Relaxed surfaces of MgLu2Se4 (Fd-3m)

Miller indices refer to the conventional cell with roughly a = 11.5 Å. A slab's termination, or an adsorbate's site, needn't be the most stable one. Unless it was free, the lattice is the bulk crystal's, which may come from another functional.

A (100) slab (16 Lu, 8 Mg and 32 Se atoms), relaxed in r2SCAN with the first 26 atoms held:
56
Lattice="8.0996 0 0 0 16.1991 0 0 0 26.6945" pbc="T T F"
Lu 0 0 11.915
Se 1.935 2.025 11.852
Se 6.164 2.025 11.852
Lu 0 4.05 11.915
Lu 0 8.1 11.915
Se 1.935 10.124 11.852
Se 6.164 10.124 11.852
Lu 0 12.149 11.915
Se 1.935 6.075 11.979
Se 6.164 6.075 11.979
Se 1.935 14.174 11.979
Se 6.164 14.174 11.979
Mg 4.05 2.025 13.347
Mg 4.05 10.124 13.347
Se 0 4.139 14.716
Se 0 8.01 14.716
Se 0 12.239 14.716
Se 0 16.11 14.716
Se 4.05 4.139 14.842
Lu 2.025 6.075 14.779
Lu 6.075 6.075 14.779
Se 4.05 8.01 14.842
Se 4.05 12.239 14.842
Lu 2.025 14.174 14.779
Lu 6.075 14.174 14.779
Se 4.05 16.11 14.842
Se 3.858 12.157 8.805
Se 3.801 16.147 8.818
Se 4.016 3.85 8.852
Se 4.036 8.282 8.857
Se 8.066 0.032 9.087
Se 7.986 3.781 9.108
Se 8.007 8.36 9.118
Se 0.007 12.124 9.098
Mg 1.576 14.203 9.137
Lu 5.943 1.982 9.201
Lu 1.993 2.069 9.19
Lu 2.017 10.073 9.194
Lu 5.955 10.161 9.198
Mg 4.058 6.07 10.272
Mg 4.343 14.149 10.308
Mg 0.002 2.048 16.4
Mg 8.085 8.203 17.306
Mg 8.08 12.013 17.313
Lu 4.051 0.056 17.509
Lu 4.05 4.005 17.506
Lu 4.043 8.202 17.485
Lu 4.039 12.045 17.489
Se 2.121 6.221 17.617
Se 5.98 6.231 17.62
Se 2.115 14.034 17.593
Se 5.979 14.022 17.606
Se 2.188 2.025 17.83
Se 5.915 2.025 17.828
Se 1.977 10.129 17.89
Se 6.101 10.13 17.892

A (310) slab (24 Lu, 12 Mg and 48 Se atoms), relaxed in r2SCAN:
84
Lattice="11.4545 0 0 0 18.1112 0 0 0 26.1868" pbc="T T F"
Se 3.203 7.622 7.477
Se 8.152 7.154 7.557
Se 0.128 0.848 8.255
Lu 5.809 7.891 8.272
Se 5.337 0.935 8.609
Se 5.571 10.572 8.594
Se 0.084 10.072 8.68
Lu 2.775 9.988 8.842
Lu 2.583 1.136 8.923
Mg 2.104 6.016 9.07
Se 8.459 3.551 9.347
Se 8.593 12.817 9.316
Se 2.983 3.7 9.623
Se 2.66 12.676 9.578
Lu 5.818 3.388 9.694
Lu 11.3 12.613 9.746
Mg 5.189 12.937 9.776
Lu 8.589 6.16 9.99
Mg 10.151 1.745 10.089
Se 11.339 15.276 10.228
Se 5.74 6.186 10.355
Se 11.401 6.333 10.382
Mg 7.426 10.861 10.433
Se 5.817 15.335 10.416
Lu 8.664 15.25 10.561
Se 8.631 8.825 11.248
Lu 11.387 8.988 11.178
Lu 5.672 18.031 11.155
Se 8.487 17.959 11.158
Se 2.856 0.038 11.372
Se 2.756 9.108 11.387
Mg 1.32 16.187 12.121
Se 5.618 2.55 12.231
Mg 4.305 7.196 12.202
Se 0.012 11.597 12.239
Se 5.639 11.881 12.222
Se 0.026 2.689 12.295
Lu 2.814 2.65 12.348
Lu 2.79 11.859 12.298
Se 8.597 5.497 12.918
Lu 11.353 5.321 13.023
Se 2.729 5.371 13.032
Lu 5.625 14.601 13.164
Se 8.456 14.552 13.155
Se 2.87 14.425 13.269
Lu 8.541 17.272 13.838
Lu 8.517 8.063 13.889
Se 5.739 8.326 13.947
Se 5.753 17.233 13.892
Se 11.366 8.041 13.965
Mg 10.032 12.727 13.985
Se 11.345 17.372 13.956
Mg 7.047 3.735 14.066
Se 8.583 1.773 14.815
Se 8.483 10.814 14.8
Se 2.904 11.098 14.939
Lu 11.399 1.892 15.031
Se 2.759 1.964 15.029
Lu 5.66 10.934 15.009
Lu 2.936 4.672 15.626
Se 0.089 4.587 15.771
Mg 1.698 9.061 15.754
Se 5.674 13.589 15.805
Se 0.013 13.737 15.832
Se 5.612 4.646 15.959
Mg 4.424 0.066 16.098
Lu 2.862 13.762 16.197
Mg 10.916 6.986 16.411
Lu 5.573 7.31 16.441
Lu 0.09 16.535 16.493
Se 8.387 7.246 16.609
Se 8.71 16.222 16.564
Se 2.732 16.372 16.84
Se 2.866 7.106 16.87
Mg 7.831 13.907 17.117
Lu 8.311 0.675 17.264
Lu 8.502 9.934 17.344
Se 5.812 9.851 17.507
Se 11.064 0.876 17.577
Se 11.298 9.351 17.593
Se 5.855 0.963 17.931
Lu 0.082 12.032 17.915
Se 2.425 12.768 18.63
Se 8.93 12.3 18.71

A (100) slab (8 Lu, 4 Mg and 16 Se atoms), relaxed in r2SCAN with the first 14 atoms held:
28
Lattice="8.0996 0 0 0 8.0996 0 0 0 25.326" pbc="T T F"
Mg 2.025 4.05 10.484
Lu 0 0 11.915
Lu 4.05 0 11.915
Se 6.075 1.935 11.852
Se 6.075 6.164 11.852
Se 2.025 1.935 11.979
Se 2.025 6.164 11.979
Mg 6.075 4.05 13.347
Se 0.09 0 14.716
Se 3.96 0 14.716
Lu 2.025 2.025 14.779
Se 0.09 4.05 14.842
Se 3.96 4.05 14.842
Lu 2.025 6.075 14.779
Se 4.367 0 8.922
Se 7.783 0 8.922
Se 4.105 4.05 8.863
Se 8.044 4.05 8.863
Lu 6.075 2.223 9.234
Lu 6.075 5.876 9.234
Mg 2.025 0 9.445
Mg 6.075 0 16.582
Se 2.025 2.15 17.475
Lu 4.068 4.05 17.531
Lu 8.082 4.05 17.531
Se 2.025 5.95 17.475
Se 6.075 2.192 17.84
Se 6.075 5.907 17.84

A (111) slab (16 Lu, 8 Mg and 32 Se atoms), relaxed in r2SCAN:
56
Lattice="8.0996 0 0 0 14.0289 0 0 0 28.4665" pbc="T T F"
Lu 6.075 3.451 8.18
Se 2.025 8.248 9.113
Se 0.119 11.707 9.169
Se 3.931 11.707 9.169
Se 4.072 4.598 9.3
Se 8.077 4.598 9.3
Se 6.075 8.135 9.329
Se 6.075 1.184 9.373
Se 2.025 1.234 9.465
Mg 6.075 12.537 10.033
Mg 2.025 6.095 10.284
Lu 0.05 9.405 10.609
Lu 4 9.405 10.609
Lu 2.025 12.809 10.756
Lu 6.075 5.969 10.904
Lu 0.079 2.245 11.043
Lu 3.971 2.245 11.043
Se 2.025 10.487 12.323
Se 6.075 3.543 12.38
Se 0.011 7.051 12.441
Se 4.039 7.051 12.441
Se 6.075 10.501 12.401
Se 2.025 3.444 12.646
Se 0.079 14.025 12.639
Se 3.971 14.025 12.639
Mg 2.025 5.875 13.613
Mg 6.075 12.812 13.643
Lu 6.075 8.31 14.098
Lu 2.025 1.043 14.368
Mg 2.025 10.569 14.823
Mg 6.075 3.477 14.853
Se 6.075 5.908 15.821
Se 4.129 9.356 15.828
Se 8.02 9.356 15.828
Se 4.061 2.301 16.026
Se 8.089 2.301 16.026
Se 2.025 5.81 16.086
Se 2.025 12.881 16.065
Se 6.075 12.895 16.144
Lu 4.129 7.108 17.424
Lu 8.02 7.108 17.424
Lu 2.025 3.384 17.562
Lu 6.075 10.572 17.71
Lu 4.1 13.976 17.858
Lu 8.049 13.976 17.858
Mg 6.075 3.257 18.182
Mg 2.025 10.845 18.433
Se 6.075 8.119 19.001
Se 2.025 1.218 19.138
Se 2.025 8.169 19.093
Se 0.022 4.755 19.166
Se 4.027 4.755 19.166
Se 4.169 11.675 19.297
Se 7.981 11.675 19.297
Se 6.075 1.105 19.353
Lu 2.025 5.901 20.286

A (311) slab (12 Lu, 6 Mg and 24 Se atoms), relaxed in r2SCAN with the first 18 atoms held:
42
Lattice="8.0996 0 0 -4.0498 13.4316 0 0 0 25.601" pbc="T T F"
Se 2.025 1.94 11.112
Se 0.09 8.574 11.074
Se 3.96 8.574 11.074
Se 6.075 1.886 11.226
Mg -2.025 12.821 11.563
Lu 0 3.663 11.994
Lu 4.05 3.663 11.994
Lu 2.025 10.379 11.994
Mg -2.025 7.937 12.426
Se 2.025 5.441 12.762
Se 6.075 5.387 12.877
Se 0.09 12.184 12.915
Se 3.96 12.184 12.915
Lu 6.075 0.611 13.721
Se -0.09 2.469 14.527
Se 4.139 2.469 14.527
Se 2.025 9.266 14.566
Se -2.025 9.212 14.68
Se 3.865 1.467 7.352
Se -2.015 8.283 7.426
Se 2.054 8.163 7.823
Mg 6.23 6.127 8.638
Lu 2.376 3.06 8.685
Lu -0.043 9.764 8.666
Lu 4.138 9.785 8.69
Mg 5.081 0.483 9.261
Se 0.184 4.744 9.284
Se -1.978 11.631 9.256
Se 2.017 11.557 9.348
Se 4.082 4.966 9.466
Lu 2.018 6.767 10.188
Mg 1.825 6.701 15.178
Mg 2.034 1.275 15.285
Lu 6.064 4.396 15.399
Lu 0.011 11.123 15.379
Lu 4.038 10.976 15.739
Se 1.984 12.782 16.169
Se 3.917 5.727 16.353
Se -1.957 12.609 16.521
Se -0.296 6.081 16.572
Lu 5.584 7.725 16.857
Se 4.244 9.6 18.005
